Relaxed structures from a DFT study of COS adsorbed on β-Si3N4(0001) with 6.0 NH2 and 6.0 NH per nm²

They can include metastable forms and reference structures, such as a clean host or a free molecule. Learned potentials proposed many of the starting structures, and made any amorphous part.

A slab (CH45N69OSSi45), relaxed in r2SCAN+rVV10 with the first 60 atoms held:
162
Lattice="13.1581 0 0 -6.5791 11.3953 0 0 0 26" pbc="T T F"
H 10.907 0.976 5
H 6.859 1.361 5
H 1.971 1.461 5
H 4.328 4.775 5
H 0.28 5.159 5
H 8.55 5.26 5
H -2.251 8.573 5
H 6.859 8.957 5
H 1.971 9.058 5
H 4.546 1.866 5.36
H -0.657 2.727 5.36
H 9.268 3.005 5.359
H -2.033 5.664 5.36
H 5.922 6.525 5.36
H 2.689 6.803 5.359
H 4.546 9.463 5.36
H -0.657 10.323 5.36
H -3.89 10.602 5.359
N 8.772 0 6.197
Si 10.487 0.212 6.197
Si 7.731 1.379 6.197
Si 1.52 2.207 6.197
N -0.203 2.392 6.197
N 4.609 2.426 6.197
N 8.752 2.779 6.197
N 2.193 3.798 6.197
Si 3.908 4.011 6.197
Si 1.152 5.177 6.197
Si 8.099 6.006 6.197
N -1.97 6.225 6.197
N 6.376 6.191 6.197
N 2.173 6.577 6.197
N -4.386 7.597 6.197
Si -2.672 7.809 6.197
Si 7.731 8.975 6.197
Si 1.52 9.804 6.197
N -0.203 9.989 6.197
N 4.609 10.023 6.197
N -4.406 10.375 6.197
N 4.386 0 7.649
N 10.985 1.02 7.649
N 1.97 1.372 7.649
N 6.782 1.406 7.649
Si 5.059 1.591 7.649
Si -1.152 2.42 7.649
Si 9.251 3.586 7.649
N -2.193 3.799 7.649
N 4.406 4.818 7.649
N 0.203 5.205 7.649
N 8.549 5.171 7.649
Si -1.52 5.389 7.649
Si 5.427 6.218 7.649
Si 2.672 7.384 7.649
N 4.386 7.597 7.649
N -2.173 8.617 7.649
N 1.97 8.969 7.649
N 6.782 9.003 7.649
Si 5.059 9.188 7.649
Si -1.152 10.017 7.649
Si -3.908 11.183 7.649
N 8.772 0 9.131
Si 10.493 0.2 9.102
Si 7.738 1.39 9.102
Si 1.506 2.208 9.102
N -0.219 2.39 9.094
N 4.617 2.413 9.095
N 8.759 2.792 9.094
N 2.193 3.798 9.13
Si 3.914 3.999 9.102
Si 1.159 5.189 9.102
Si 8.084 6.007 9.102
N -1.962 6.212 9.094
N 6.36 6.191 9.095
N 2.181 6.591 9.096
N -4.386 7.597 9.131
Si -2.665 7.797 9.101
Si 7.738 8.988 9.103
Si 1.506 9.804 9.103
N -0.22 9.989 9.096
N 4.617 10.01 9.095
N -4.398 10.389 9.096
N 10.989 1.001 10.557
N 1.952 1.376 10.556
N 6.795 1.42 10.557
Si 5.075 1.588 10.558
Si -1.164 2.407 10.555
Si 9.247 3.602 10.554
N -2.193 3.797 10.643
N 4.411 4.802 10.556
N 0.216 5.219 10.556
N 8.53 5.174 10.556
Si -1.504 5.382 10.553
Si 5.415 6.208 10.556
Si 2.666 7.401 10.558
N 4.386 7.598 10.648
N -2.167 8.598 10.557
N 1.949 8.973 10.559
N 6.796 9.019 10.558
Si 5.075 9.185 10.557
Si -1.164 10.006 10.558
Si -3.911 11.199 10.558
N 4.386 0.001 10.65
N -0.16 2.422 11.937
N 4.561 2.454 11.938
N 8.758 2.725 11.935
N -2.021 6.242 11.934
N 6.421 6.222 11.937
N 2.175 6.524 11.94
N -0.161 10.018 11.943
N 4.561 10.049 11.939
N -4.402 10.322 11.941
Si 10.475 0.227 12.02
Si 7.726 1.366 12.018
Si 1.535 2.212 12.016
Si 3.897 4.028 12.021
Si 1.144 5.162 12.019
Si 8.115 6.006 12.018
Si -2.682 7.816 12.014
Si 7.725 8.96 12.021
Si 1.535 9.806 12.023
N 8.77 0.001 12.185
N 2.192 3.799 12.18
N -4.386 7.596 12.182
H 4.154 1.823 12.627
H 9.515 2.68 12.617
H -0.498 3.102 12.617
H -2.44 5.61 12.616
H 2.932 6.473 12.622
H 6.082 6.898 12.62
H 4.143 9.416 12.621
H -3.652 10.287 12.631
H -0.505 10.689 12.629
N 10.915 1.13 13.427
N 6.726 1.319 13.43
N 2.083 1.382 13.433
N 4.337 4.933 13.426
N 0.143 5.09 13.427
N 8.674 5.174 13.427
N -2.23 8.695 13.435
N 6.725 8.892 13.429
N 2.095 8.975 13.43
H 5.319 5.139 13.539
H 1.755 0.434 13.562
H 11.895 1.339 13.558
H 6.093 2.098 13.554
H 8.362 4.222 13.555
H -0.528 5.834 13.557
H 1.794 8.021 13.562
H -1.245 8.889 13.553
H 6.055 9.636 13.561
H 10.487 0.806 14.283
H 7.237 1.124 14.281
H 1.965 1.927 14.277
H 3.95 4.559 14.282
H 0.644 4.891 14.281
H 8.592 5.705 14.282
H -2.632 8.311 14.279
H 7.218 8.68 14.285
H 2.033 9.508 14.286
C 4.369 1.207 15.721
O 4.41 2.366 15.664
S -2.263 11.052 15.792

A slab (CH45N69OSSi45), relaxed in r2SCAN+rVV10 with the first 60 atoms held:
162
Lattice="13.1581 0 0 -6.5791 11.3953 0 0 0 26" pbc="T T F"
H 10.907 0.976 5
H 6.859 1.361 5
H 1.971 1.461 5
H 4.328 4.775 5
H 0.28 5.159 5
H 8.55 5.26 5
H -2.251 8.573 5
H 6.859 8.957 5
H 1.971 9.058 5
H 4.546 1.866 5.36
H -0.657 2.727 5.36
H 9.268 3.005 5.359
H -2.033 5.664 5.36
H 5.922 6.525 5.36
H 2.689 6.803 5.359
H 4.546 9.463 5.36
H -0.657 10.323 5.36
H -3.89 10.602 5.359
N 8.772 0 6.197
Si 10.487 0.212 6.197
Si 7.731 1.379 6.197
Si 1.52 2.207 6.197
N -0.203 2.392 6.197
N 4.609 2.426 6.197
N 8.752 2.779 6.197
N 2.193 3.798 6.197
Si 3.908 4.011 6.197
Si 1.152 5.177 6.197
Si 8.099 6.006 6.197
N -1.97 6.225 6.197
N 6.376 6.191 6.197
N 2.173 6.577 6.197
N -4.386 7.597 6.197
Si -2.672 7.809 6.197
Si 7.731 8.975 6.197
Si 1.52 9.804 6.197
N -0.203 9.989 6.197
N 4.609 10.023 6.197
N -4.406 10.375 6.197
N 4.386 0 7.649
N 10.985 1.02 7.649
N 1.97 1.372 7.649
N 6.782 1.406 7.649
Si 5.059 1.591 7.649
Si -1.152 2.42 7.649
Si 9.251 3.586 7.649
N -2.193 3.799 7.649
N 4.406 4.818 7.649
N 0.203 5.205 7.649
N 8.549 5.171 7.649
Si -1.52 5.389 7.649
Si 5.427 6.218 7.649
Si 2.672 7.384 7.649
N 4.386 7.597 7.649
N -2.173 8.617 7.649
N 1.97 8.969 7.649
N 6.782 9.003 7.649
Si 5.059 9.188 7.649
Si -1.152 10.017 7.649
Si -3.908 11.183 7.649
N 8.772 0 9.131
Si 10.493 0.2 9.102
Si 7.738 1.39 9.102
Si 1.506 2.208 9.102
N -0.219 2.392 9.095
N 4.617 2.413 9.095
N 8.76 2.792 9.095
N 2.193 3.798 9.132
Si 3.914 3.999 9.102
Si 1.159 5.189 9.102
Si 8.085 6.006 9.102
N -1.962 6.211 9.095
N 6.36 6.19 9.096
N 2.182 6.59 9.096
N -4.386 7.597 9.131
Si -2.665 7.797 9.102
Si 7.738 8.987 9.102
Si 1.506 9.804 9.102
N -0.219 9.989 9.094
N 4.618 10.01 9.096
N -4.399 10.389 9.095
N 4.386 0 10.647
N 10.99 1.002 10.557
N 1.951 1.376 10.557
N 6.795 1.419 10.556
Si 5.075 1.586 10.556
Si -1.164 2.408 10.557
Si 9.246 3.601 10.556
N -2.193 3.798 10.649
N 4.411 4.801 10.557
N 0.216 5.218 10.557
N 8.532 5.175 10.555
Si -1.504 5.385 10.556
Si 5.417 6.207 10.558
Si 2.667 7.401 10.557
N -2.168 8.6 10.556
N 1.951 8.973 10.556
N 6.795 9.015 10.557
Si 5.075 9.184 10.557
Si -1.164 10.005 10.555
Si -3.912 11.199 10.556
N 4.387 7.597 10.651
N -0.158 2.42 11.939
N 4.561 2.451 11.937
N 8.752 2.725 11.938
N 6.424 6.216 11.941
N -2.015 6.251 11.938
N 2.176 6.521 11.938
N -0.159 10.017 11.937
N 4.565 10.049 11.941
N -4.403 10.321 11.938
Si 10.476 0.226 12.02
Si 7.723 1.362 12.019
Si 1.536 2.208 12.02
Si 3.895 4.023 12.017
Si 1.144 5.161 12.02
Si 8.12 6.007 12.018
Si -2.68 7.824 12.019
Si 7.725 8.959 12.017
Si 1.535 9.805 12.02
N 8.772 -0.001 12.182
N 2.192 3.797 12.183
N -4.385 7.597 12.182
H 4.144 1.818 12.619
H 9.508 2.681 12.621
H -0.498 3.097 12.621
H -2.432 5.618 12.621
H 2.928 6.484 12.625
H 6.085 6.889 12.627
H 4.143 9.415 12.62
H -3.644 10.274 12.618
H -0.499 10.689 12.622
N 10.915 1.129 13.428
N 6.723 1.292 13.427
N 2.098 1.377 13.428
N 4.348 4.917 13.431
N 0.143 5.091 13.428
N 8.691 5.176 13.423
N -2.241 8.725 13.428
N 6.728 8.897 13.433
N 2.098 8.975 13.419
H 5.337 5.091 13.546
H 1.789 0.424 13.558
H 11.894 1.335 13.563
H 6.055 2.037 13.564
H 8.372 4.227 13.563
H -0.522 5.839 13.562
H 1.813 8.021 13.576
H -1.26 8.928 13.562
H 6.066 9.652 13.552
H 10.481 0.808 14.282
H 7.212 1.067 14.281
H 2.026 1.909 14.283
H 3.95 4.543 14.283
H 0.642 4.883 14.282
H 8.623 5.719 14.272
H -2.672 8.399 14.282
H 7.255 8.733 14.281
H 2.137 9.506 14.275
O 4.244 7.921 15.493
C 5.124 7.215 15.743
S 6.304 6.266 16.123

A slab (CH45N69OSSi45), relaxed in r2SCAN+rVV10 with the first 60 atoms held:
162
Lattice="13.1581 0 0 -6.5791 11.3953 0 0 0 26" pbc="T T F"
H 10.907 0.976 5
H 6.859 1.361 5
H 1.971 1.461 5
H 4.328 4.775 5
H 0.28 5.159 5
H 8.55 5.26 5
H -2.251 8.573 5
H 6.859 8.957 5
H 1.971 9.058 5
H 4.546 1.866 5.36
H -0.657 2.727 5.36
H 9.268 3.005 5.359
H -2.033 5.664 5.36
H 5.922 6.525 5.36
H 2.689 6.803 5.359
H 4.546 9.463 5.36
H -0.657 10.323 5.36
H -3.89 10.602 5.359
N 8.772 0 6.197
Si 10.487 0.212 6.197
Si 7.731 1.379 6.197
Si 1.52 2.207 6.197
N -0.203 2.392 6.197
N 4.609 2.426 6.197
N 8.752 2.779 6.197
N 2.193 3.798 6.197
Si 3.908 4.011 6.197
Si 1.152 5.177 6.197
Si 8.099 6.006 6.197
N -1.97 6.225 6.197
N 6.376 6.191 6.197
N 2.173 6.577 6.197
N -4.386 7.597 6.197
Si -2.672 7.809 6.197
Si 7.731 8.975 6.197
Si 1.52 9.804 6.197
N -0.203 9.989 6.197
N 4.609 10.023 6.197
N -4.406 10.375 6.197
N 4.386 0 7.649
N 10.985 1.02 7.649
N 1.97 1.372 7.649
N 6.782 1.406 7.649
Si 5.059 1.591 7.649
Si -1.152 2.42 7.649
Si 9.251 3.586 7.649
N -2.193 3.799 7.649
N 4.406 4.818 7.649
N 0.203 5.205 7.649
N 8.549 5.171 7.649
Si -1.52 5.389 7.649
Si 5.427 6.218 7.649
Si 2.672 7.384 7.649
N 4.386 7.597 7.649
N -2.173 8.617 7.649
N 1.97 8.969 7.649
N 6.782 9.003 7.649
Si 5.059 9.188 7.649
Si -1.152 10.017 7.649
Si -3.908 11.183 7.649
N 8.772 0 9.132
Si 10.493 0.2 9.102
Si 7.738 1.39 9.102
Si 1.506 2.208 9.102
N -0.219 2.392 9.095
N 4.617 2.413 9.095
N 8.76 2.792 9.096
N 2.193 3.799 9.131
Si 3.914 3.999 9.103
Si 1.159 5.189 9.102
Si 8.085 6.006 9.101
N -1.962 6.211 9.095
N 6.36 6.19 9.095
N 2.181 6.59 9.095
N -4.386 7.597 9.131
Si -2.665 7.797 9.102
Si 7.738 8.988 9.102
Si 1.506 9.804 9.102
N -0.219 9.989 9.095
N 4.617 10.01 9.095
N -4.399 10.389 9.095
N 4.386 0 10.649
N 10.989 1.003 10.557
N 1.952 1.377 10.556
N 6.795 1.42 10.556
Si 5.075 1.587 10.557
Si -1.163 2.409 10.557
Si 9.245 3.601 10.558
N 4.411 4.801 10.557
N 0.215 5.218 10.557
N 8.531 5.175 10.556
Si -1.504 5.386 10.557
Si 5.416 6.206 10.557
Si 2.667 7.399 10.557
N 4.386 7.597 10.648
N -2.169 8.601 10.555
N 1.953 8.973 10.556
N 6.795 9.018 10.556
Si 5.075 9.183 10.556
Si -1.163 10.005 10.556
Si -3.912 11.199 10.556
N -2.194 3.799 10.651
N -0.158 2.418 11.94
N 4.563 2.452 11.939
N 8.752 2.723 11.942
N 6.423 6.22 11.937
N -2.016 6.253 11.938
N 2.175 6.523 11.939
N -0.158 10.014 11.937
N 4.561 10.048 11.938
N -4.406 10.324 11.939
Si 10.476 0.225 12.018
Si 7.721 1.361 12.019
Si 1.538 2.209 12.02
Si 3.898 4.026 12.021
Si 1.145 5.161 12.019
Si 8.117 6.012 12.016
Si -2.681 7.826 12.019
Si 7.723 8.962 12.019
Si 1.537 9.804 12.019
N 8.771 -0.001 12.184
N 2.193 3.798 12.182
N -4.386 7.601 12.182
H 4.144 1.82 12.62
H 9.513 2.669 12.62
H -0.496 3.096 12.622
H -2.436 5.621 12.619
H 2.932 6.475 12.621
H 6.08 6.892 12.623
H 4.144 9.415 12.619
H -3.65 10.28 12.621
H -0.498 10.693 12.618
N 10.918 1.124 13.43
N 6.717 1.279 13.423
N 2.1 1.378 13.428
N 4.34 4.927 13.428
N 0.143 5.091 13.428
N 8.686 5.177 13.416
N -2.242 8.727 13.427
N 6.722 8.891 13.427
N 2.099 8.974 13.427
H 8.411 4.213 13.529
H 1.788 0.428 13.566
H 11.901 1.32 13.558
H 6.043 2.015 13.576
H 5.323 5.119 13.557
H -0.524 5.838 13.558
H 1.792 8.021 13.561
H -1.262 8.93 13.562
H 6.053 9.635 13.562
H 10.496 0.775 14.279
H 7.2 1.022 14.271
H 2.047 1.916 14.281
H 3.929 4.58 14.284
H 0.644 4.889 14.282
H 8.634 5.693 14.283
H -2.675 8.405 14.281
H 7.215 8.675 14.282
H 2.037 9.508 14.282
O 6.334 3.614 15.971
C 7.445 3.294 16.053
S 8.939 2.869 16.157

A slab (CH45N69OSSi45), relaxed in r2SCAN+rVV10 with the first 60 atoms held:
162
Lattice="13.1581 0 0 -6.5791 11.3953 0 0 0 26" pbc="T T F"
H 10.907 0.976 5
H 6.859 1.361 5
H 1.971 1.461 5
H 4.328 4.775 5
H 0.28 5.159 5
H 8.55 5.26 5
H -2.251 8.573 5
H 6.859 8.957 5
H 1.971 9.058 5
H 4.546 1.866 5.36
H -0.657 2.727 5.36
H 9.268 3.005 5.359
H -2.033 5.664 5.36
H 5.922 6.525 5.36
H 2.689 6.803 5.359
H 4.546 9.463 5.36
H -0.657 10.323 5.36
H -3.89 10.602 5.359
N 8.772 0 6.197
Si 10.487 0.212 6.197
Si 7.731 1.379 6.197
Si 1.52 2.207 6.197
N -0.203 2.392 6.197
N 4.609 2.426 6.197
N 8.752 2.779 6.197
N 2.193 3.798 6.197
Si 3.908 4.011 6.197
Si 1.152 5.177 6.197
Si 8.099 6.006 6.197
N -1.97 6.225 6.197
N 6.376 6.191 6.197
N 2.173 6.577 6.197
N -4.386 7.597 6.197
Si -2.672 7.809 6.197
Si 7.731 8.975 6.197
Si 1.52 9.804 6.197
N -0.203 9.989 6.197
N 4.609 10.023 6.197
N -4.406 10.375 6.197
N 4.386 0 7.649
N 10.985 1.02 7.649
N 1.97 1.372 7.649
N 6.782 1.406 7.649
Si 5.059 1.591 7.649
Si -1.152 2.42 7.649
Si 9.251 3.586 7.649
N -2.193 3.799 7.649
N 4.406 4.818 7.649
N 0.203 5.205 7.649
N 8.549 5.171 7.649
Si -1.52 5.389 7.649
Si 5.427 6.218 7.649
Si 2.672 7.384 7.649
N 4.386 7.597 7.649
N -2.173 8.617 7.649
N 1.97 8.969 7.649
N 6.782 9.003 7.649
Si 5.059 9.188 7.649
Si -1.152 10.017 7.649
Si -3.908 11.183 7.649
N 8.772 0 9.131
Si 10.493 0.201 9.102
Si 7.738 1.39 9.102
Si 1.506 2.208 9.102
N -0.219 2.392 9.095
N 4.617 2.413 9.095
N 8.76 2.793 9.095
N 2.193 3.799 9.131
Si 3.914 3.999 9.102
Si 1.159 5.189 9.101
Si 8.085 6.006 9.102
N -1.962 6.212 9.095
N 6.36 6.19 9.095
N 2.181 6.59 9.095
N -4.386 7.597 9.13
Si -2.665 7.797 9.101
Si 7.738 8.987 9.102
Si 1.506 9.805 9.102
N -0.219 9.989 9.095
N 4.617 10.01 9.095
N -4.399 10.389 9.095
N 4.385 -0.001 10.65
N 10.99 1.003 10.557
N 1.953 1.377 10.556
N 6.795 1.418 10.556
Si 5.075 1.586 10.557
Si -1.164 2.409 10.557
Si 9.245 3.603 10.557
N 4.412 4.801 10.557
N 0.216 5.218 10.555
N 8.532 5.176 10.557
Si -1.504 5.387 10.557
Si 5.417 6.206 10.557
Si 2.668 7.399 10.557
N -2.168 8.6 10.555
N 1.953 8.972 10.556
N 6.794 9.015 10.556
Si 5.075 9.184 10.557
Si -1.163 10.005 10.557
Si -3.913 11.198 10.556
N -2.194 3.8 10.651
N 4.387 7.596 10.65
N -0.157 2.42 11.938
N 4.564 2.451 11.939
N 8.751 2.724 11.938
N 6.423 6.215 11.94
N -2.013 6.255 11.941
N 2.175 6.522 11.939
N -0.158 10.014 11.939
N 4.563 10.05 11.938
N -4.409 10.323 11.937
Si 10.476 0.227 12.02
Si 7.723 1.362 12.019
Si 1.538 2.208 12.019
Si 3.9 4.024 12.02
Si 1.147 5.158 12.015
Si 8.118 6.007 12.023
Si -2.683 7.827 12.018
Si 7.722 8.959 12.019
Si 1.537 9.805 12.018
N 8.772 -0.001 12.184
N 2.195 3.797 12.182
N -4.386 7.598 12.182
H 4.146 1.819 12.621
H 9.505 2.684 12.622
H -0.495 3.097 12.622
H -2.441 5.622 12.617
H 2.932 6.476 12.62
H 6.081 6.89 12.623
H 4.15 9.417 12.623
H -3.651 10.28 12.617
H -0.497 10.691 12.621
N 10.916 1.129 13.427
N 6.722 1.29 13.428
N 2.098 1.376 13.428
N 4.338 4.925 13.429
N 0.138 5.088 13.42
N 8.688 5.178 13.424
N -2.255 8.738 13.422
N 6.722 8.887 13.427
N 2.098 8.973 13.428
H -0.528 5.841 13.522
H 1.783 0.426 13.561
H 11.896 1.335 13.561
H 6.056 2.038 13.561
H 8.38 4.231 13.582
H 5.318 5.128 13.564
H 1.776 8.024 13.558
H -1.283 8.947 13.592
H 6.059 9.635 13.57
H 10.485 0.807 14.282
H 7.222 1.084 14.282
H 2.029 1.912 14.281
H 3.908 4.596 14.282
H 0.646 4.929 14.28
H 8.713 5.718 14.277
H -2.746 8.474 14.264
H 7.211 8.653 14.28
H 2.019 9.511 14.28
O -2.43 6.476 16.007
C -1.351 6.881 16.128
S 0.096 7.432 16.291

A slab (CH45N69OSSi45), relaxed in r2SCAN+rVV10 with the first 60 atoms held:
162
Lattice="13.1581 0 0 -6.5791 11.3953 0 0 0 26" pbc="T T F"
H 10.907 0.976 5
H 6.859 1.361 5
H 1.971 1.461 5
H 4.328 4.775 5
H 0.28 5.159 5
H 8.55 5.26 5
H -2.251 8.573 5
H 6.859 8.957 5
H 1.971 9.058 5
H 4.546 1.866 5.36
H -0.657 2.727 5.36
H 9.268 3.005 5.359
H -2.033 5.664 5.36
H 5.922 6.525 5.36
H 2.689 6.803 5.359
H 4.546 9.463 5.36
H -0.657 10.323 5.36
H -3.89 10.602 5.359
N 8.772 0 6.197
Si 10.487 0.212 6.197
Si 7.731 1.379 6.197
Si 1.52 2.207 6.197
N -0.203 2.392 6.197
N 4.609 2.426 6.197
N 8.752 2.779 6.197
N 2.193 3.798 6.197
Si 3.908 4.011 6.197
Si 1.152 5.177 6.197
Si 8.099 6.006 6.197
N -1.97 6.225 6.197
N 6.376 6.191 6.197
N 2.173 6.577 6.197
N -4.386 7.597 6.197
Si -2.672 7.809 6.197
Si 7.731 8.975 6.197
Si 1.52 9.804 6.197
N -0.203 9.989 6.197
N 4.609 10.023 6.197
N -4.406 10.375 6.197
N 4.386 0 7.649
N 10.985 1.02 7.649
N 1.97 1.372 7.649
N 6.782 1.406 7.649
Si 5.059 1.591 7.649
Si -1.152 2.42 7.649
Si 9.251 3.586 7.649
N -2.193 3.799 7.649
N 4.406 4.818 7.649
N 0.203 5.205 7.649
N 8.549 5.171 7.649
Si -1.52 5.389 7.649
Si 5.427 6.218 7.649
Si 2.672 7.384 7.649
N 4.386 7.597 7.649
N -2.173 8.617 7.649
N 1.97 8.969 7.649
N 6.782 9.003 7.649
Si 5.059 9.188 7.649
Si -1.152 10.017 7.649
Si -3.908 11.183 7.649
N 8.77 0.002 9.124
Si 10.491 0.206 9.104
Si 7.737 1.396 9.105
Si 1.505 2.208 9.103
N -0.22 2.393 9.095
N 4.619 2.412 9.097
N 8.76 2.795 9.096
N 2.192 3.798 9.128
Si 3.914 3.996 9.102
Si 1.157 5.185 9.102
Si 8.089 6.007 9.102
N -1.961 6.213 9.095
N 6.362 6.189 9.093
N 2.182 6.587 9.092
N -4.386 7.598 9.126
Si -2.666 7.798 9.104
Si 7.74 8.987 9.104
Si 1.506 9.811 9.084
N -0.218 9.985 9.097
N 4.613 10.01 9.102
N -4.4 10.392 9.097
Si 2.68 7.39 10.545
N 1.972 8.972 10.534
N 10.974 1.015 10.553
N 1.956 1.382 10.557
N 6.799 1.419 10.56
Si 5.081 1.588 10.562
Si -1.166 2.412 10.557
Si 9.246 3.604 10.562
N 4.406 4.804 10.554
N 0.216 5.227 10.557
N 8.533 5.178 10.556
Si -1.506 5.392 10.56
Si 5.423 6.2 10.554
N 4.393 7.591 10.649
N -2.174 8.601 10.559
N 6.799 9.008 10.562
Si 5.081 9.182 10.558
Si -1.17 10.001 10.557
Si -3.911 11.204 10.559
N 4.389 0 10.654
N -2.193 3.804 10.651
N -0.156 2.421 11.935
N 4.574 2.46 11.941
N 8.745 2.734 11.943
N 6.428 6.212 11.937
N -2.008 6.263 11.941
N 2.179 6.537 11.947
Si 1.534 9.86 11.93
N -0.149 9.985 11.933
N 4.564 10.061 11.93
N -4.412 10.336 11.943
Si 10.489 0.244 12.033
Si 7.714 1.377 12.039
Si 1.54 2.214 12.023
Si 3.9 4.024 12.019
Si 1.139 5.164 12.023
Si 8.126 6.007 12.025
Si -2.674 7.835 12.039
Si 7.735 8.964 12.024
N 8.778 0.007 12.157
N 2.194 3.808 12.175
N -4.385 7.598 12.177
H 4.185 1.829 12.64
H 9.484 2.704 12.645
H -0.508 3.076 12.631
H -2.409 5.629 12.632
H 2.966 6.415 12.588
H 6.049 6.838 12.642
H -3.654 10.29 12.624
H -0.504 10.595 12.669
H 4.77 9.579 12.796
H 1.519 7.976 13.344
N 10.909 1.12 13.445
N 6.743 1.269 13.442
N 2.108 1.398 13.431
N 4.326 4.946 13.421
N 0.153 5.11 13.433
N 8.683 5.187 13.433
N -2.268 8.737 13.443
N 1.969 8.895 13.434
H 2.972 8.729 13.495
N 6.751 8.939 13.458
H 1.82 0.444 13.585
H 11.882 1.341 13.594
H 8.374 4.244 13.611
H 5.309 5.103 13.592
H -0.524 5.843 13.585
H 6.082 1.994 13.667
H -1.319 8.947 13.722
H 6.398 9.819 13.808
H 7.17 8.432 14.227
H 10.48 0.733 14.281
H 7.147 0.842 14.264
H 2.085 1.936 14.285
H 3.857 4.653 14.268
H 0.627 4.858 14.288
H 8.725 5.735 14.28
H -2.832 8.534 14.256
C 1.546 9.605 14.774
O 0.343 9.651 14.921
S 2.862 10.13 15.668

A slab (CH45N69OSSi45), relaxed in r2SCAN+rVV10 with the first 60 atoms held:
162
Lattice="13.1581 0 0 -6.5791 11.3953 0 0 0 26" pbc="T T F"
H 10.907 0.976 5
H 6.859 1.361 5
H 1.971 1.461 5
H 4.328 4.775 5
H 0.28 5.159 5
H 8.55 5.26 5
H -2.251 8.573 5
H 6.859 8.957 5
H 1.971 9.058 5
H 4.546 1.866 5.36
H -0.657 2.727 5.36
H 9.268 3.005 5.359
H -2.033 5.664 5.36
H 5.922 6.525 5.36
H 2.689 6.803 5.359
H 4.546 9.463 5.36
H -0.657 10.323 5.36
H -3.89 10.602 5.359
N 8.772 0 6.197
Si 10.487 0.212 6.197
Si 7.731 1.379 6.197
Si 1.52 2.207 6.197
N -0.203 2.392 6.197
N 4.609 2.426 6.197
N 8.752 2.779 6.197
N 2.193 3.798 6.197
Si 3.908 4.011 6.197
Si 1.152 5.177 6.197
Si 8.099 6.006 6.197
N -1.97 6.225 6.197
N 6.376 6.191 6.197
N 2.173 6.577 6.197
N -4.386 7.597 6.197
Si -2.672 7.809 6.197
Si 7.731 8.975 6.197
Si 1.52 9.804 6.197
N -0.203 9.989 6.197
N 4.609 10.023 6.197
N -4.406 10.375 6.197
N 4.386 0 7.649
N 10.985 1.02 7.649
N 1.97 1.372 7.649
N 6.782 1.406 7.649
Si 5.059 1.591 7.649
Si -1.152 2.42 7.649
Si 9.251 3.586 7.649
N -2.193 3.799 7.649
N 4.406 4.818 7.649
N 0.203 5.205 7.649
N 8.549 5.171 7.649
Si -1.52 5.389 7.649
Si 5.427 6.218 7.649
Si 2.672 7.384 7.649
N 4.386 7.597 7.649
N -2.173 8.617 7.649
N 1.97 8.969 7.649
N 6.782 9.003 7.649
Si 5.059 9.188 7.649
Si -1.152 10.017 7.649
Si -3.908 11.183 7.649
N 8.774 0.002 9.129
Si 10.495 0.202 9.104
Si 7.74 1.391 9.101
Si 1.505 2.207 9.103
N -0.219 2.389 9.096
N 4.621 2.416 9.097
N 8.76 2.791 9.094
N 2.194 3.797 9.126
Si 3.911 4 9.105
Si 1.157 5.185 9.102
Si 8.087 6.006 9.101
N -1.963 6.211 9.093
N 6.36 6.185 9.089
N 2.182 6.588 9.096
N -4.388 7.599 9.13
Si -2.666 7.796 9.102
Si 7.738 8.989 9.102
Si 1.508 9.809 9.101
N -0.217 9.99 9.094
N 4.617 10.01 9.095
N -4.4 10.391 9.097
N 8.545 5.177 10.548
Si 5.419 6.211 10.548
Si 2.666 7.404 10.55
N 4.383 -0.001 10.647
N 10.996 0.998 10.561
N 1.954 1.38 10.559
N 6.798 1.413 10.556
Si 5.08 1.58 10.551
Si -1.158 2.406 10.563
Si 9.249 3.601 10.555
N -2.191 3.794 10.649
N 4.407 4.806 10.573
N 0.215 5.21 10.551
Si -1.504 5.382 10.554
N 4.384 7.598 10.65
N -2.167 8.599 10.555
N 1.959 8.981 10.557
N 6.793 9.021 10.557
Si 5.075 9.185 10.556
Si -1.166 10.005 10.552
Si -3.917 11.2 10.562
N -0.152 2.417 11.944
N 4.57 2.442 11.936
N 8.748 2.726 11.934
N -2.021 6.248 11.933
N 6.45 6.244 11.89
N 2.147 6.536 11.924
N -0.162 10.018 11.934
N 4.562 10.045 11.944
N -4.415 10.325 11.946
Si 10.478 0.228 12.026
Si 7.723 1.363 12.023
Si 1.542 2.211 12.027
Si 3.886 3.997 12.016
Si 1.127 5.166 12.027
Si 8.13 6.007 12.012
Si -2.673 7.825 12.021
Si 7.727 8.95 12.015
Si 1.529 9.81 12.016
N 2.193 3.813 12.156
N -4.375 7.599 12.182
N 2.195 11.393 12.184
H 4.17 1.814 12.633
H 9.486 2.713 12.636
H -0.482 3.098 12.63
H -2.435 5.616 12.618
H 6.074 6.817 12.633
H 4.155 9.41 12.628
H -3.66 10.286 12.63
H -0.503 10.693 12.618
H 2.691 6.764 12.743
N 10.917 1.124 13.432
N 6.73 1.281 13.435
N 2.131 1.413 13.434
N 0.125 5.07 13.422
N 8.675 5.178 13.425
N -2.236 8.725 13.429
H -0.567 5.799 13.52
N 6.732 8.893 13.453
N 2.039 8.99 13.469
H 6.104 9.685 13.54
H 1.817 0.478 13.638
H 11.887 1.358 13.579
H 6.083 2.034 13.614
H 8.291 4.256 13.579
H -1.257 8.934 13.564
H 1.569 8.12 13.689
S 4.747 4.596 13.946
H 10.456 0.857 14.289
H 7.231 1.033 14.277
H 2.19 1.992 14.261
H 0.687 4.995 14.262
H 8.599 5.732 14.267
H -2.656 8.385 14.283
H 7.315 8.832 14.282
H 1.962 9.613 14.264
H 5.301 7.281 14.351
C 3.731 5.939 14.624
N 4.41 7.096 14.793
O 2.563 5.811 14.939
H 3.846 7.903 15.021
